Relaxed crystal structures

AuCOCl (Cmcm), relaxed in HSE06+D3:
{"group": "Cmcm", "cell": {"a": 3.988, "b": 16.218, "c": 5.29}, "sites": [["Au", "4c", 0, 0.2366, 0.25], ["C", "4c", 0, 0.1185, 0.25], ["O", "4c", 0, 0.0495, 0.25], ["Cl", "4c", 0, 0.3758, 0.25]]}

CsAuO2 (Cmcm), relaxed in HSE06+D3:
{"group": "Cmcm", "cell": {"a": 4.766, "b": 12.807, "c": 5.998}, "sites": [["Au", "4c", 0, 0.0021, 0.25], ["Cs", "4c", 0, 0.2995, 0.25], ["O", "8f", 0, 0.1021, -0.004]]}

CsAuO (I4/mmm), relaxed in HSE06+D3:
{"group": "I4/mmm", "cell": {"a": 10.035, "c": 6.091}, "sites": [["Au", "8h", 0.147, 0.147, 0], ["O", "8i", 0.2838, 0, 0], ["Cs", "8j", 0.2021, 0.5, 0]]}

AuAlO2 (P63/mmc), relaxed in HSE06+D3:
{"group": "P6_3/mmc", "cell": {"a": 2.875, "c": 12.072}, "sites": [["Au", "2c", "1/3", "2/3", 0.25], ["Al", "2a", 0, 0, 0], ["O", "4f", "1/3", "2/3", 0.0778]]}

Na3AuO2 (Ibam), relaxed in HSE06+D3:
{"group": "Ibam", "cell": {"a": 5.253, "b": 10.517, "c": 5.956}, "sites": [["Au", "4c", 0, 0, 0], ["Na", "4b", 0.5, 0, 0.25], ["Na", "8g", 0, 0.2383, 0.25], ["O", "8j", 0.2762, 0.136, 0]]}

Li3AuO2 (Ibam), relaxed in HSE06+D3:
{"group": "Ibam", "cell": {"a": 4.749, "b": 9.339, "c": 5.362}, "sites": [["Au", "4c", 0, 0, 0], ["Li", "4b", 0.5, 0, 0.25], ["Li", "8g", 0, 0.2453, 0.25], ["O", "8j", 0.316, 0.1458, 0]]}

Na2LiAuO2 (Ibam), relaxed in HSE06+D3:
{"group": "Ibam", "cell": {"a": 5.118, "b": 10.241, "c": 5.726}, "sites": [["Au", "4c", 0, 0, 0], ["Li", "4b", 0.5, 0, 0.25], ["Na", "8g", 0, 0.2388, 0.25], ["O", "8j", 0.3091, 0.1235, 0]]}

NaLi2AuO2 (Ibam), relaxed in HSE06+D3:
{"group": "Ibam", "cell": {"a": 4.914, "b": 9.726, "c": 5.499}, "sites": [["Au", "4c", 0, 0, 0], ["Na", "4b", 0.5, 0, 0.25], ["Li", "8g", 0, 0.2406, 0.25], ["O", "8j", 0.2709, 0.1598, 0]]}

Cs2CuAuO2 (Imm2), relaxed in HSE06+D3:
{"group": "Imm2", "cell": {"a": 6.083, "b": 9.871, "c": 9.762}, "sites": [["Au", "4d", 0, 0.1455, 0.13], ["Cu", "4d", 0, 0.1374, 0.8487], ["O", "2a", 0, 0, 0.276], ["O", "2a", 0, 0, 0.7253], ["O", "4d", 0, 0.2766, 0.9729], ["Cs", "2b", 0, 0.5, 0.1875], ["Cs", "2b", 0, 0.5, 0.7806], ["Cs", "4d", 0, 0.2014, 0.4938]]}

KAuCO3 (Cmmm), relaxed in HSE06+D3:
{"group": "Cmmm", "cell": {"a": 5.529, "b": 19.069, "c": 3.338}, "sites": [["Au", "4g", 0.2414, 0, 0], ["O", "8p", 0.207, 0.1071, 0], ["C", "4i", 0, 0.1393, 0], ["O", "4i", 0, 0.2048, 0], ["K", "4j", 0, 0.3159, 0.5]]}

RbAuCO3 (Fmmm), relaxed in HSE06+D3:
{"group": "Fmmm", "cell": {"a": 5.953, "b": 21.582, "c": 6.08}, "sites": [["Au", "8g", 0.2286, 0, 0], ["O", "16o", 0.1912, 0.0946, 0], ["C", "8h", 0, 0.1223, 0], ["O", "8h", 0, 0.1814, 0], ["Rb", "8h", 0, 0.3125, 0]]}

NaAuCO3 (Cmmm), relaxed in HSE06+D3:
{"group": "Cmmm", "cell": {"a": 5.49, "b": 17.533, "c": 3.114}, "sites": [["Au", "4g", 0.2421, 0, 0], ["O", "8p", 0.2092, 0.1169, 0], ["C", "4i", 0, 0.1525, 0], ["O", "4i", 0, 0.223, 0], ["Na", "4j", 0, 0.3202, 0.5]]}

RbAuCO3 (Cmmm), relaxed in HSE06+D3:
{"group": "Cmmm", "cell": {"a": 5.564, "b": 19.674, "c": 3.479}, "sites": [["Au", "4g", 0.2405, 0, 0], ["O", "8p", 0.2055, 0.1035, 0], ["C", "4i", 0, 0.1348, 0], ["O", "4i", 0, 0.1985, 0], ["Rb", "4j", 0, 0.3153, 0.5]]}

RbAuCO3 (Pmma), relaxed in HSE06+D3:
{"group": "Pmma", "cell": {"a": 5.715, "b": 3.487, "c": 9.672}, "sites": [["Au", "2a", 0, 0, 0], ["O", "4i", 0.0516, 0, 0.207], ["C", "2e", 0.25, 0, 0.2715], ["O", "2e", 0.25, 0, 0.4008], ["Rb", "2f", 0.25, 0.5, 0.6349]]}

KAuCO3 (Pmma), relaxed in HSE06+D3:
{"group": "Pmma", "cell": {"a": 5.669, "b": 3.349, "c": 9.378}, "sites": [["Au", "2a", 0, 0, 0], ["O", "4i", 0.0497, 0, 0.2142], ["C", "2e", 0.25, 0, 0.2809], ["O", "2e", 0.25, 0, 0.4138], ["K", "2f", 0.25, 0.5, 0.6363]]}

K2CuAuO2 (Imm2), relaxed in HSE06+D3:
{"group": "Imm2", "cell": {"a": 5.371, "b": 9.436, "c": 9.342}, "sites": [["Au", "4d", 0, 0.1523, 0.134], ["Cu", "4d", 0, 0.144, 0.8393], ["O", "2a", 0, 0, 0.2858], ["O", "2a", 0, 0, 0.7104], ["O", "4d", 0, 0.2888, 0.9701], ["K", "2b", 0, 0.5, 0.1701], ["K", "2b", 0, 0.5, 0.7905], ["K", "4d", 0, 0.1879, 0.4908]]}

Na2AuO2 (Ibam), relaxed in HSE06+D3:
{"group": "Ibam", "cell": {"a": 5.76, "b": 9.626, "c": 5.53}, "sites": [["Na", "8g", 0, 0.3033, 0.25], ["Au", "4c", 0, 0, 0], ["O", "8j", 0.2076, 0.1583, 0]]}

Cs2CuAuO2 (Imm2), relaxed in r2SCAN:
{"group": "Imm2", "cell": {"a": 6.198, "b": 10.049, "c": 9.942}, "sites": [["Au", "4d", 0, 0.1437, 0.128], ["Cu", "4d", 0, 0.1348, 0.8517], ["O", "2a", 0, 0, 0.2729], ["O", "2a", 0, 0, 0.7305], ["O", "4d", 0, 0.2728, 0.9718], ["Cs", "2b", 0, 0.5, 0.1844], ["Cs", "2b", 0, 0.5, 0.7822], ["Cs", "4d", 0, 0.199, 0.4931]]}
